Relaxed structures from a DFT study of the etch step (*Si)2SiBr2 + HBr(g) → (*Si)SiBr3 + *SiH (HBr breaking the Si-Si back bond; once the site has reacted with 1 HBr) on Si(100)-(2×1), with one H on each dimer atom

They can include metastable forms, forms that only their symmetry keeps from distorting, and reference structures, such as a clean host or a free molecule. Many lattices were held, and may come from another functional. Learned potentials proposed many of the starting structures, and made any amorphous part.

A slab (3 Br, 25 H and 56 Si atoms), relaxed in r2SCAN+rVV10 with the first 32 atoms held:
84
Lattice="10.8715 0 0 0 10.8715 0 0 0 27.5" pbc="T T F"
H 0.806 0.806 6.005
H 6.239 0.804 6
H 1.912 1.912 6.005
H 7.35 1.914 6
H 3.524 3.524 6.005
H 8.957 3.522 6
H 4.63 4.63 6.005
H 10.068 4.632 6
H 0.804 6.239 6
H 6.242 6.242 6.005
H 7.348 7.348 6.005
H 1.914 7.35 6
H 3.522 8.957 6
H 8.959 8.959 6.005
H 4.632 10.068 6
H 10.066 10.066 6.005
Si 0 0 6.928
Si 5.436 0 6.928
Si 2.718 2.718 6.928
Si 8.154 2.718 6.928
Si 0 5.436 6.928
Si 5.436 5.436 6.928
Si 2.718 8.154 6.928
Si 8.154 8.154 6.928
Si 4.077 1.359 8.287
Si 9.513 1.359 8.287
Si 1.359 4.077 8.287
Si 6.795 4.077 8.287
Si 4.077 6.795 8.287
Si 9.513 6.795 8.287
Si 1.359 9.513 8.287
Si 6.795 9.513 8.287
Si 8.127 0.026 9.644
Si 0.003 2.736 9.642
Si 5.46 2.694 9.643
Si 8.162 5.421 9.638
Si 2.69 5.464 9.648
Si 0.02 8.134 9.641
Si 5.42 8.148 9.642
Si 2.731 10.864 9.634
Si 4.076 4.079 10.917
Si 9.51 9.515 10.915
Si 1.391 1.381 10.954
Si 9.534 4.097 11.031
Si 6.77 6.757 10.961
Si 4.058 9.496 11.022
Si 6.792 1.363 11.086
Si 1.352 6.803 11.087
Si 0.006 0.011 12.224
Si 8.147 8.142 12.222
Si 2.772 2.746 12.295
Si 5.396 5.382 12.311
Si 8.195 2.767 12.419
Si 5.388 10.83 12.415
Si 10.841 5.457 12.475
Si 2.696 8.196 12.465
Si 9.59 1.321 13.671
Si 4.023 1.371 13.739
Si 1.383 4 13.716
Si 6.779 4.127 13.748
Si 4.139 6.792 13.721
Si 9.421 6.897 13.748
Si 6.834 9.432 13.664
Si 1.257 9.609 13.743
H 6.862 1.279 14.571
Si 5.834 2.311 14.902
Si 10.27 8.76 14.926
Si 8.588 10.434 14.852
Si 2.202 0.511 14.968
Si 0.489 2.206 14.951
Si 2.763 5.392 15
Si 7.642 5.952 14.969
Si 5.949 7.667 14.954
H 0.088 2.6 16.332
Br 1.401 6.573 16.341
H 5.573 8.072 16.337
H 8.218 10.791 16.253
H 2.564 0.136 16.363
H 5.823 2.302 16.383
H 8.018 5.591 16.366
H 10.49 8.563 16.382
Br 3.964 4.33 16.557
H 2.952 8.024 17.782
Br 3.559 8.96 18.677

A slab (3 Br, 25 H and 56 Si atoms), relaxed in r2SCAN+rVV10 with the first 32 atoms held:
84
Lattice="10.8715 0 0 0 10.8715 0 0 0 27.5" pbc="T T F"
H 0.806 0.806 6.005
H 6.239 0.804 6
H 1.912 1.912 6.005
H 7.35 1.914 6
H 3.524 3.524 6.005
H 8.957 3.522 6
H 4.63 4.63 6.005
H 10.068 4.632 6
H 0.804 6.239 6
H 6.242 6.242 6.005
H 7.348 7.348 6.005
H 1.914 7.35 6
H 3.522 8.957 6
H 8.959 8.959 6.005
H 4.632 10.068 6
H 10.066 10.066 6.005
Si 0 0 6.928
Si 5.436 0 6.928
Si 2.718 2.718 6.928
Si 8.154 2.718 6.928
Si 0 5.436 6.928
Si 5.436 5.436 6.928
Si 2.718 8.154 6.928
Si 8.154 8.154 6.928
Si 4.077 1.359 8.287
Si 9.513 1.359 8.287
Si 1.359 4.077 8.287
Si 6.795 4.077 8.287
Si 4.077 6.795 8.287
Si 9.513 6.795 8.287
Si 1.359 9.513 8.287
Si 6.795 9.513 8.287
Si 8.124 0.024 9.638
Si 0.003 2.737 9.636
Si 8.138 5.43 9.648
Si 2.705 5.454 9.645
Si 0.037 8.123 9.638
Si 5.425 8.146 9.645
Si 2.734 10.86 9.631
Si 5.45 2.707 9.653
Si 1.392 1.377 10.942
Si 9.517 9.506 10.886
Si 4.093 4.113 10.954
Si 9.517 4.091 11.013
Si 6.733 6.75 11.001
Si 4.076 9.503 11.021
Si 6.777 1.355 11.077
Si 1.399 6.803 11.083
Si 10.869 0.003 12.196
Si 8.172 8.128 12.198
Si 2.807 2.714 12.28
Si 8.159 2.763 12.4
Si 5.296 5.468 12.429
Si 10.851 5.459 12.419
Si 5.397 10.823 12.443
Si 2.709 8.234 12.479
Si 9.52 1.267 13.62
Si 1.267 3.866 13.599
Si 6.755 4.141 13.717
Si 9.477 6.889 13.704
Si 6.887 9.417 13.651
Si 1.271 9.637 13.727
Si 4.025 1.367 13.777
Si 4.185 7.097 13.961
H 6.866 1.317 14.725
H 3.201 5.939 14.675
Si 0.388 2.133 14.885
Si 5.82 2.36 14.931
Si 7.76 5.889 14.93
Si 10.338 8.727 14.907
Si 8.627 10.38 14.861
Si 2.161 0.535 14.973
Si 6.174 7.657 15.039
Si 2.196 4.947 15.394
Br 3.13 8.304 16.042
H 0.002 2.612 16.244
H 8.158 5.51 16.316
H 10.655 8.467 16.333
H 8.253 10.76 16.254
H 2.451 0.277 16.405
H 5.739 2.485 16.403
H 6.034 8.103 16.446
Br 0.573 5.795 16.6
Br 3.56 4.06 16.863

A slab (3 Br, 25 H and 56 Si atoms), relaxed in r2SCAN+rVV10 with the first 32 atoms held:
84
Lattice="10.8715 0 0 0 10.8715 0 0 0 27.5" pbc="T T F"
H 0.806 0.806 6.005
H 6.239 0.804 6
H 1.912 1.912 6.005
H 7.35 1.914 6
H 3.524 3.524 6.005
H 8.957 3.522 6
H 4.63 4.63 6.005
H 10.068 4.632 6
H 0.804 6.239 6
H 6.242 6.242 6.005
H 7.348 7.348 6.005
H 1.914 7.35 6
H 3.522 8.957 6
H 8.959 8.959 6.005
H 4.632 10.068 6
H 10.066 10.066 6.005
Si 0 0 6.928
Si 5.436 0 6.928
Si 2.718 2.718 6.928
Si 8.154 2.718 6.928
Si 0 5.436 6.928
Si 5.436 5.436 6.928
Si 2.718 8.154 6.928
Si 8.154 8.154 6.928
Si 4.077 1.359 8.287
Si 9.513 1.359 8.287
Si 1.359 4.077 8.287
Si 6.795 4.077 8.287
Si 4.077 6.795 8.287
Si 9.513 6.795 8.287
Si 1.359 9.513 8.287
Si 6.795 9.513 8.287
Si 8.127 0.026 9.644
Si 0.004 2.735 9.642
Si 5.46 2.694 9.643
Si 8.163 5.421 9.636
Si 2.691 5.463 9.648
Si 0.02 8.133 9.642
Si 5.419 8.149 9.642
Si 2.733 10.862 9.634
Si 4.076 4.078 10.918
Si 9.51 9.514 10.915
Si 1.394 1.379 10.955
Si 9.534 4.098 11.027
Si 6.77 6.757 10.958
Si 4.057 9.494 11.025
Si 6.792 1.363 11.087
Si 1.353 6.803 11.088
Si 0.008 0.009 12.222
Si 8.145 8.142 12.221
Si 2.773 2.747 12.299
Si 5.398 5.383 12.307
Si 8.196 2.769 12.416
Si 5.387 10.83 12.417
Si 10.84 5.457 12.472
Si 2.696 8.193 12.47
Si 9.592 1.322 13.667
Si 4.023 1.371 13.743
Si 1.38 4.002 13.716
Si 6.78 4.128 13.744
Si 4.142 6.787 13.723
Si 9.421 6.897 13.745
Si 6.833 9.432 13.666
Si 1.256 9.608 13.746
H 6.866 1.283 14.562
Si 8.589 10.436 14.847
Si 5.838 2.313 14.9
Si 10.267 8.76 14.924
Si 2.201 0.51 14.972
Si 0.488 2.206 14.953
Si 2.763 5.388 15
Si 7.644 5.951 14.967
Si 5.95 7.665 14.956
H 8.222 10.802 16.246
H 0.088 2.598 16.335
Br 1.423 6.591 16.342
H 5.568 8.065 16.34
H 2.561 0.134 16.368
H 5.84 2.306 16.38
H 8.021 5.59 16.364
H 10.48 8.558 16.381
Br 3.942 4.297 16.554
H 2.951 8.043 17.798
Br 3.596 8.932 18.715

A slab (3 Br, 25 H and 56 Si atoms), relaxed in r2SCAN+rVV10 with the first 32 atoms held:
84
Lattice="10.8715 0 0 0 10.8715 0 0 0 27.5" pbc="T T F"
H 0.806 0.806 6.005
H 6.239 0.804 6
H 1.912 1.912 6.005
H 7.35 1.914 6
H 3.524 3.524 6.005
H 8.957 3.522 6
H 4.63 4.63 6.005
H 10.068 4.632 6
H 0.804 6.239 6
H 6.242 6.242 6.005
H 7.348 7.348 6.005
H 1.914 7.35 6
H 3.522 8.957 6
H 8.959 8.959 6.005
H 4.632 10.068 6
H 10.066 10.066 6.005
Si 0 0 6.928
Si 5.436 0 6.928
Si 2.718 2.718 6.928
Si 8.154 2.718 6.928
Si 0 5.436 6.928
Si 5.436 5.436 6.928
Si 2.718 8.154 6.928
Si 8.154 8.154 6.928
Si 4.077 1.359 8.287
Si 9.513 1.359 8.287
Si 1.359 4.077 8.287
Si 6.795 4.077 8.287
Si 4.077 6.795 8.287
Si 9.513 6.795 8.287
Si 1.359 9.513 8.287
Si 6.795 9.513 8.287
Si 8.127 0.026 9.644
Si 0.005 2.735 9.642
Si 5.46 2.694 9.643
Si 8.163 5.421 9.636
Si 2.691 5.463 9.649
Si 0.02 8.133 9.641
Si 5.419 8.149 9.642
Si 2.733 10.862 9.635
Si 4.077 4.078 10.918
Si 9.51 9.514 10.915
Si 1.395 1.38 10.956
Si 9.534 4.098 11.027
Si 6.77 6.757 10.958
Si 4.058 9.494 11.025
Si 6.792 1.364 11.087
Si 1.353 6.803 11.088
Si 0.009 0.009 12.223
Si 8.145 8.143 12.221
Si 2.773 2.748 12.3
Si 5.399 5.383 12.307
Si 8.196 2.769 12.417
Si 5.387 10.83 12.417
Si 10.839 5.457 12.472
Si 2.696 8.192 12.47
Si 9.592 1.321 13.668
Si 4.023 1.371 13.744
Si 1.378 4.004 13.717
Si 6.781 4.129 13.744
Si 4.142 6.786 13.723
Si 9.42 6.897 13.745
Si 6.833 9.432 13.665
Si 1.256 9.607 13.746
H 6.867 1.284 14.557
Si 8.588 10.435 14.848
Si 5.839 2.312 14.899
Si 10.267 8.759 14.924
Si 2.201 0.51 14.972
Si 0.489 2.206 14.954
Si 2.763 5.388 15
Si 7.644 5.952 14.967
Si 5.949 7.666 14.955
H 8.22 10.8 16.247
H 0.089 2.597 16.336
Br 1.435 6.599 16.347
H 5.567 8.067 16.339
H 2.562 0.133 16.368
H 5.844 2.302 16.38
H 8.02 5.593 16.365
H 10.48 8.554 16.381
Br 3.933 4.283 16.552
H 3 7.944 17.871
Br 3.654 8.839 18.774

A slab (3 Br, 25 H and 56 Si atoms), relaxed in r2SCAN+rVV10 with the first 32 atoms held:
84
Lattice="10.8715 0 0 0 10.8715 0 0 0 27.5" pbc="T T F"
H 0.806 0.806 6.005
H 6.239 0.804 6
H 1.912 1.912 6.005
H 7.35 1.914 6
H 3.524 3.524 6.005
H 8.957 3.522 6
H 4.63 4.63 6.005
H 10.068 4.632 6
H 0.804 6.239 6
H 6.242 6.242 6.005
H 7.348 7.348 6.005
H 1.914 7.35 6
H 3.522 8.957 6
H 8.959 8.959 6.005
H 4.632 10.068 6
H 10.066 10.066 6.005
Si 0 0 6.928
Si 5.436 0 6.928
Si 2.718 2.718 6.928
Si 8.154 2.718 6.928
Si 0 5.436 6.928
Si 5.436 5.436 6.928
Si 2.718 8.154 6.928
Si 8.154 8.154 6.928
Si 4.077 1.359 8.287
Si 9.513 1.359 8.287
Si 1.359 4.077 8.287
Si 6.795 4.077 8.287
Si 4.077 6.795 8.287
Si 9.513 6.795 8.287
Si 1.359 9.513 8.287
Si 6.795 9.513 8.287
Si 8.129 0.02 9.634
Si 5.441 2.694 9.644
Si 8.193 5.409 9.631
Si 2.685 5.454 9.646
Si 0.023 8.112 9.636
Si 5.415 8.173 9.634
Si 2.726 0.019 9.659
Si 0.005 2.737 9.651
Si 4.057 4.075 10.929
Si 6.817 6.792 10.893
Si 9.518 9.501 10.89
Si 1.392 1.426 11.009
Si 4.062 9.52 11.04
Si 6.786 1.357 11.062
Si 9.544 4.079 11.062
Si 1.337 6.767 11.093
Si 5.466 5.412 12.179
Si 8.157 8.152 12.217
Si 0.009 10.846 12.2
Si 8.186 2.714 12.413
Si 2.755 2.813 12.412
Si 2.699 8.165 12.419
Si 5.414 10.86 12.444
Si 10.839 5.43 12.546
Si 9.53 1.208 13.642
Si 6.776 4.133 13.647
Si 4.168 6.742 13.572
Si 6.827 9.414 13.677
Si 1.268 9.555 13.701
Si 4.035 1.392 13.77
Si 9.395 6.881 13.757
Si 1.294 3.981 13.934
H 3.371 5.693 14.259
Si 2.209 0.438 14.936
Si 0.408 2.025 14.935
Si 7.566 5.955 14.914
Si 5.877 7.641 14.885
Si 10.327 8.683 14.941
Si 8.595 10.345 14.9
Si 5.391 2.85 15.012
H 4.549 3.85 15.71
H 6.193 2.122 16.037
Si 1.626 4.884 16.151
H 2.544 0.037 16.333
H 10.831 2.243 16.334
H 7.783 5.588 16.337
H 5.495 8.039 16.27
H 8.234 10.768 16.284
H 10.679 8.367 16.351
Br 2.55 6.849 16.676
Br 10.409 5.135 16.883
Br 2.53 3.408 17.564

A slab (3 Br, 25 H and 56 Si atoms), relaxed in r2SCAN+rVV10 with the first 32 atoms held:
84
Lattice="10.8715 0 0 0 10.8715 0 0 0 27.5" pbc="T T F"
H 0.806 0.806 6.006
H 6.239 0.804 6
H 1.912 1.912 6.006
H 7.35 1.914 6
H 3.524 3.524 6.006
H 8.957 3.522 6
H 4.63 4.63 6.006
H 10.068 4.632 6
H 0.804 6.239 6
H 6.242 6.242 6.006
H 7.348 7.348 6.006
H 1.914 7.35 6
H 3.522 8.957 6
H 8.959 8.959 6.006
H 4.632 10.068 6
H 10.066 10.066 6.006
Si 0 0 6.928
Si 5.436 0 6.928
Si 2.718 2.718 6.928
Si 8.154 2.718 6.928
Si 0 5.436 6.928
Si 5.436 5.436 6.928
Si 2.718 8.154 6.928
Si 8.154 8.154 6.928
Si 4.077 1.359 8.287
Si 9.513 1.359 8.287
Si 1.359 4.077 8.287
Si 6.795 4.077 8.287
Si 4.077 6.795 8.287
Si 9.513 6.795 8.287
Si 1.359 9.513 8.287
Si 6.795 9.513 8.287
Si 8.129 0.021 9.635
Si 5.441 2.694 9.644
Si 8.193 5.409 9.631
Si 2.684 5.455 9.646
Si 0.024 8.111 9.637
Si 5.415 8.173 9.634
Si 2.726 0.019 9.66
Si 0.006 2.736 9.652
Si 4.057 4.076 10.93
Si 6.817 6.791 10.893
Si 9.518 9.502 10.889
Si 1.394 1.426 11.012
Si 4.062 9.518 11.042
Si 6.785 1.357 11.063
Si 9.544 4.079 11.062
Si 1.336 6.766 11.095
Si 5.464 5.413 12.18
Si 8.156 8.153 12.217
Si 0.01 10.845 12.201
Si 8.185 2.716 12.413
Si 2.757 2.815 12.416
Si 2.698 8.162 12.423
Si 5.412 10.861 12.445
Si 10.837 5.429 12.547
Si 9.529 1.209 13.641
Si 6.773 4.135 13.649
Si 4.169 6.741 13.578
Si 6.827 9.416 13.678
Si 1.268 9.554 13.703
Si 4.036 1.394 13.774
Si 9.394 6.881 13.756
Si 1.293 3.98 13.935
H 3.384 5.69 14.278
Si 2.209 0.437 14.938
Si 0.407 2.024 14.935
Si 7.566 5.957 14.915
Si 5.878 7.644 14.887
Si 10.327 8.682 14.941
Si 8.597 10.345 14.9
Si 5.43 2.813 15.021
H 4.632 3.771 15.822
H 6.289 2.028 15.954
Si 1.623 4.877 16.155
H 2.543 0.038 16.336
H 10.827 2.239 16.333
H 7.78 5.59 16.339
H 5.498 8.043 16.272
H 8.236 10.768 16.284
H 10.678 8.364 16.351
Br 2.552 6.838 16.693
Br 10.403 5.124 16.88
Br 2.524 3.395 17.562
